Relaxed surfaces of InGd3O6 (Ia-3)

Miller indices refer to the conventional cell with roughly a = 10.6 Å. A slab's termination, or an adsorbate's site, needn't be the most stable one. Unless it was free, the lattice is the bulk crystal's, which may come from another functional.

A (111) slab (48 Gd, 16 In and 96 O atoms), relaxed in r2SCAN+rVV10:
160
Lattice="15.0208 0 0 7.5104 13.0084 0 0 0 26.6732" pbc="T T F"
O 14.978 2.012 7.748
O 9.275 12.039 7.748
O 20.81 11.965 7.748
O 3.809 2.011 8.086
O 11.375 2.293 8.086
O 7.347 8.704 8.086
O 7.295 2.151 8.202
O 9.511 5.242 8.202
O 5.726 5.616 8.202
O 12.823 5.231 8.296
O 19.1 8.489 8.296
O 13.14 12.296 8.296
In 0 0 8.51
Gd 9.372 3.012 8.528
Gd 5.433 3.386 8.528
Gd 7.727 6.61 8.528
Gd 11.617 0.125 8.609
Gd 1.81 2.885 8.609
Gd 9.104 9.998 8.609
Gd 13.331 3.084 8.832
Gd 20.705 10.003 8.832
Gd 11.026 12.929 8.832
In 7.407 0.119 8.923
In 11.214 6.355 8.923
In 3.911 6.534 8.923
Gd 14.666 6.309 9.05
Gd 17.244 9.547 9.05
Gd 13.152 10.161 9.05
O 16.683 7.329 9.212
O 13.027 7.904 9.212
O 15.352 10.784 9.212
O 9.422 0.689 9.374
O 3.396 4.504 9.374
O 9.713 7.815 9.374
O 15.312 4.235 9.635
O 11.033 10.639 9.635
O 18.718 11.143 9.635
O 13.262 0.918 9.806
O 1.674 1.064 9.806
O 7.595 11.026 9.806
O 5.823 3.296 10.725
O 9.255 3.395 10.725
O 7.453 6.317 10.725
O 7.184 0.059 11.089
O 11.378 6.192 11.089
O 3.97 6.757 11.089
O 13.01 3.549 11.158
O 20.463 9.493 11.158
O 11.589 12.975 11.158
O 14.696 6.476 11.259
O 17.085 9.489 11.259
O 13.281 10.052 11.259
Gd 9.143 1.214 11.608
Gd 3.99 4.483 11.608
Gd 9.397 7.311 11.608
Gd 16.845 7.253 11.614
Gd 12.879 7.802 11.614
Gd 15.338 10.962 11.614
In 7.51 4.336 11.786
In 14.977 4.283 11.802
In 18.844 10.83 11.802
In 11.241 10.905 11.802
Gd 2.119 0.923 11.991
Gd 5.591 1.383 12.02
Gd 13.162 1.374 11.991
Gd 11.028 4.15 12.02
Gd 5.913 7.475 12.02
Gd 7.25 10.711 11.991
O 15.272 2.172 12.328
O 9.265 11.705 12.328
O 20.525 12.14 12.328
O 16.962 5.092 12.43
O 10.949 8.781 12.43
O 17.151 12.144 12.43
O 11.004 1.91 12.675
O 3.663 2.523 12.675
O 7.864 8.575 12.675
O 7.571 2.399 12.851
O 5.802 5.253 12.851
O 9.158 5.357 12.851
O 13.373 7.651 13.822
O 16.729 7.756 13.822
O 14.96 10.61 13.822
O 14.667 4.434 13.998
O 18.868 10.485 13.998
O 11.527 11.098 13.998
O 5.38 0.864 14.243
O 11.582 4.227 14.243
O 5.569 7.917 14.243
O 2.007 0.868 14.345
O 13.266 1.304 14.345
O 7.259 10.837 14.345
Gd 15.281 2.297 14.682
Gd 16.619 5.533 14.654
Gd 11.503 8.858 14.654
Gd 9.369 11.635 14.682
Gd 16.941 11.626 14.654
Gd 20.412 12.085 14.682
In 11.29 2.104 14.871
In 3.687 2.179 14.871
In 7.554 8.726 14.871
In 15.021 8.672 14.888
Gd 7.193 2.047 15.059
Gd 9.652 5.206 15.059
Gd 13.134 5.697 15.065
Gd 5.686 5.756 15.059
Gd 18.541 8.526 15.065
Gd 13.388 11.794 15.065
O 9.25 2.956 15.414
O 5.446 3.519 15.414
O 7.835 6.533 15.414
O 10.942 0.033 15.515
O 2.068 3.516 15.515
O 9.521 9.46 15.515
O 18.561 6.251 15.584
O 11.154 6.817 15.584
O 15.347 12.949 15.584
O 15.078 6.691 15.948
O 13.276 9.613 15.948
O 16.708 9.713 15.948
O 14.936 1.982 16.867
O 20.857 11.944 16.867
O 9.269 12.09 16.867
O 3.814 1.866 17.039
O 11.498 2.37 17.039
O 7.219 8.773 17.039
O 12.819 5.193 17.299
O 19.135 8.504 17.299
O 13.109 12.319 17.299
O 7.179 2.225 17.46
O 9.505 5.105 17.46
O 5.848 5.679 17.46
Gd 9.38 2.848 17.623
Gd 5.287 3.462 17.623
Gd 7.865 6.699 17.623
Gd 11.505 0.079 17.841
Gd 1.826 3.005 17.841
In 18.621 6.474 17.751
In 11.317 6.654 17.751
Gd 9.2 9.924 17.841
In 15.125 12.889 17.751
Gd 13.427 3.01 18.065
Gd 14.804 6.398 18.146
Gd 17.099 9.622 18.146
Gd 13.159 9.997 18.146
Gd 20.721 10.123 18.065
Gd 10.914 12.884 18.065
In 0 0 18.163
O 9.391 0.712 18.378
O 3.432 4.519 18.378
O 9.708 7.777 18.378
O 16.806 7.393 18.471
O 13.02 7.766 18.471
O 15.237 10.858 18.471
O 15.184 4.304 18.588
O 11.156 10.715 18.588
O 18.722 10.997 18.588
O 1.721 1.043 18.925
O 13.257 0.969 18.925
O 7.553 10.996 18.925

A (110) slab (24 Gd, 8 In and 48 O atoms), relaxed in r2SCAN+rVV10 with the first 33 atoms held:
80
Lattice="9.1983 0 0 -3.0661 8.6723 0 0 0 29.1006" pbc="T T F"
O 6.802 6.172 11.696
In 1.533 2.168 11.77
In 4.599 6.504 11.77
O 2.396 6.836 11.845
O -0.67 1.937 12.021
Gd -1.327 4.19 12.023
O 2.172 0.058 12.095
Gd 1.739 5.274 13.395
O 5.238 7.841 13.435
O 5.238 0.774 13.535
O 4.082 5.211 13.51
Gd 4.393 2.961 13.648
Gd -1.739 7.297 13.648
O 2.05 3.028 13.76
O 6.618 3.418 13.786
Gd 7.459 1.23 13.9
O -0.486 5.384 13.86
O -0.67 8.571 15.2
O 2.05 6.519 15.275
Gd 4.393 6.65 15.273
In 4.599 0 15.525
O -0.486 2.37 15.451
In -1.533 4.336 15.525
O 6.618 6.302 15.6
Gd 1.739 2.022 15.778
O 4.082 2.154 15.776
O 6.802 0.101 15.85
O 6.618 3.289 17.191
Gd -1.327 7.443 17.151
O -0.486 5.255 17.265
O 4.082 5.644 17.29
Gd 7.871 1.375 17.403
Gd 1.739 5.712 17.403
O 5.511 4.241 7.74
O 8.229 2.175 7.85
Gd 1.211 2.364 7.894
O 3.431 1.635 7.973
O 2.73 7.049 7.963
In 7.607 4.282 8.235
Gd 4.855 6.288 8.277
In 1.507 8.632 8.257
O 0.632 4.38 8.362
O -2.039 6.357 8.396
Gd 4.73 3.055 9.477
O 5.607 0.943 9.843
O 1.003 1.349 9.776
Gd 1.734 5.705 9.801
O 0.465 7.554 9.78
Gd 7.828 1.334 9.91
O 3.96 5.167 9.998
O 5.12 7.769 10.04
O 6.907 3.471 10.119
Gd -1.757 7.705 10.131
O 0.902 4.3 11.416
O 3.708 2.416 11.492
Gd 4.371 0.14 11.58
O 0.916 7.921 17.546
O 0.875 0.826 17.565
Gd 4.393 3.403 17.624
O 2.055 3.458 17.558
Gd 7.47 4.445 19.027
O 6.787 6.689 18.983
O 4.004 8.576 18.984
O 3.737 1.882 19.231
In 1.493 2.175 19.321
O -0.697 2.478 19.343
In 4.599 6.484 19.317
O 2.391 6.248 19.542
Gd 1.733 8.552 19.624
O 5.216 4.376 19.667
O 0.994 0.718 20.744
Gd 7.913 0.821 20.841
O -0.797 5.153 20.93
Gd 4.31 2.968 21.031
O 2.171 3.521 20.96
Gd -1.766 7.274 21.033
O 5.77 1.369 21.185
O 0.5 7.607 21.179
Gd 1.257 5.514 21.264
O 5.145 7.296 21.266
